Relaxed surfaces of BaSnP2S6 (P21)

Miller indices refer to the conventional cell with roughly a = 6.7 Å, b = 7.6 Å, c = 9.7 Å, beta = 91.3°. A slab's termination, or an adsorbate's site, needn't be the most stable one. Unless it was free, the lattice is the bulk crystal's, which may come from another functional.

A (10-1) slab (4 Ba, 8 P, 24 S and 4 Sn atoms), relaxed in r2SCAN with the first 20 atoms held:
40
Lattice="7.881 0 0 0 11.6129 0 0 0 25.2674" pbc="T T F"
S 0.8 3.991 10.344
P 3.941 2.621 10.457
S 1.406 9.659 10.541
P 6.215 8.33 10.575
Sn 1.708 6.539 10.923
Ba 7.8 0.839 10.964
S 4.55 4.323 11.357
S 5.542 10.007 11.504
S 3.189 1.186 11.659
S 7.028 6.936 11.802
S 3.087 8.473 13.465
S 7.129 2.61 13.609
S 1.601 5.402 13.763
S 0.61 11.086 13.911
Ba 3.86 2.957 14.303
Sn 5.649 8.87 14.344
S 5.347 5.75 14.727
P 2.274 7.079 14.693
P 0 1.175 14.811
S 4.74 11.418 14.924
S 3.108 4.702 7.951
S 7.098 10.46 8.094
S 1.621 1.582 8.234
S 0.643 7.292 8.383
Ba 3.855 10.788 8.916
Sn 5.586 5.079 8.99
P 2.27 3.264 9.115
S 5.362 1.951 9.173
P 7.87 8.999 9.22
S 4.696 7.614 9.4
S 0.756 7.795 15.867
P 3.93 6.41 16.048
S 1.421 1.846 16.094
P 6.211 0.532 16.152
Sn 1.646 10.33 16.278
Ba 7.796 4.621 16.351
S 4.583 8.117 16.884
S 5.561 2.214 17.033
S 3.157 4.949 17.173
S 7.048 10.707 17.316

A (011) slab (8 Ba, 16 P, 48 S and 8 Sn atoms), relaxed in r2SCAN with the first 30 atoms held:
80
Lattice="12.4171 0 0 -0.2093 13.4718 0 0 0 27.9794" pbc="T T F"
S 5.739 3.146 11.825
S 5.634 9.882 11.825
S 6.752 6.311 11.983
S 6.647 13.047 11.983
S 9.464 2.309 12.114
S 3.038 5.761 12.116
S 9.359 9.045 12.114
S 2.934 12.497 12.116
S 0.019 0.725 12.486
S -0.086 7.461 12.486
Ba 9.819 5.498 12.65
Ba 9.714 12.234 12.65
Sn 4.807 4.839 13.99
Sn 4.703 11.574 13.99
S 2.887 2.894 14.416
S 2.782 9.63 14.416
S 5.866 1.308 14.95
S 5.761 8.044 14.95
S 11.987 4.762 15.11
S 11.882 11.498 15.11
S 8.115 4.207 15.205
S 8.011 10.943 15.205
S 9.268 0.605 15.341
S 9.164 7.341 15.341
P 3.922 1.506 15.492
S 2.751 6.512 15.519
P 3.817 8.242 15.492
S 2.646 13.248 15.519
Ba 0.066 1.586 15.611
Ba -0.039 8.322 15.611
S 10.272 2.776 8.344
S 10.167 9.712 8.481
S 0.739 8.226 8.766
S 0.866 1.163 8.866
Sn 12.166 11.468 8.893
S 3.099 4.172 9.068
S 7.054 4.682 9.057
S 3.065 10.87 9.095
S 6.943 11.399 9.053
S 4.268 0.578 9.301
S 4.179 7.303 9.286
P 11.337 1.495 9.39
S 10.182 6.512 9.38
P 11.228 8.209 9.382
Ba 7.543 1.511 9.542
Ba 7.42 8.212 9.55
S 10.119 13.132 9.503
P 3.952 5.526 10.29
P 3.872 12.302 10.304
Sn 2.458 2.236 10.802
P 6.041 4.851 10.761
Sn 2.551 8.861 10.787
P 5.943 11.591 10.759
P 11.406 2.182 11.524
S -0.008 3.914 11.537
P 11.279 8.876 11.506
S -0.116 10.665 11.497
P 8.897 5.612 16.333
P 8.854 12.355 16.426
P 10.963 4.905 16.808
P 10.925 11.612 16.912
Sn 7.276 9.094 16.969
Sn 7.321 1.657 17.179
P 3.959 2.194 17.644
S 4.986 3.912 17.624
S 4.893 10.609 17.612
P 3.884 8.852 17.663
S 10.683 3.21 17.933
S 10.686 9.873 17.856
S 7.812 12.633 18.114
S 11.685 13.105 18.072
S 8.058 5.825 18.22
S 11.706 6.292 18.177
S 2.016 2.31 18.258
S 1.936 8.996 18.257
Ba 2.506 5.506 18.398
Ba 2.261 12.21 18.357
S 4.962 0.733 18.623
S 4.906 7.437 18.642
Sn 9.946 5.008 19.7
